Relaxed surfaces of LiPd3H4 (Cccm)

Miller indices refer to the conventional cell with roughly a = 8.2 Å, b = 5.8 Å, c = 5.8 Å. A slab's termination, or an adsorbate's site, needn't be the most stable one. Unless it was free, the lattice is the bulk crystal's, which may come from another functional.

A (110) slab (24 H, 6 Li and 18 Pd atoms), relaxed in r2SCAN with the first 20 atoms held:
48
Lattice="5.1009 0 0 0 5.6606 0 0 0 28.1701" pbc="T T F"
H 0.442 2.83 11.624
H 0.112 0 11.843
H 2.63 1.415 12.067
H 2.63 4.245 12.067
Pd 3.702 0 13.05
Pd 1.152 1.415 13.05
Li 3.702 2.83 13.05
Pd 1.152 4.245 13.05
H 4.774 1.415 14.032
H 4.774 4.245 14.032
H 2.192 0 14.256
H 1.862 2.83 14.476
Li 0.164 0 15.401
Pd 2.715 1.415 15.401
Pd 0.164 2.83 15.401
Pd 2.715 4.245 15.401
H 3.568 2.83 16.327
H 3.238 0 16.546
H 0.656 1.415 16.77
H 0.656 4.245 16.77
H 2.225 0 7.47
H 4.553 1.221 7.553
H 4.553 4.44 7.553
Li 0.439 2.83 8.134
Pd 0.51 0 8.26
Pd 3.023 1.375 8.401
Pd 3.023 4.285 8.401
H 1.429 1.348 9.092
H 1.429 4.313 9.092
H 3.613 2.83 9.443
H 4.085 0 9.842
Li 2.065 0 10.688
Pd 4.674 1.42 10.714
Pd 2.16 2.83 10.736
Pd 4.674 4.24 10.714
Pd 4.286 1.396 17.72
Pd 4.286 4.265 17.72
Pd 1.758 0 17.792
Li 1.696 2.83 17.762
H 2.779 1.37 18.728
H 2.779 4.29 18.728
H 0.132 0 19.292
H 4.827 2.83 19.341
Pd 3.181 2.83 19.931
Pd 0.772 1.447 20.034
Pd 0.772 4.213 20.034
Li 3.341 0 20.225
H 1.61 2.83 20.934
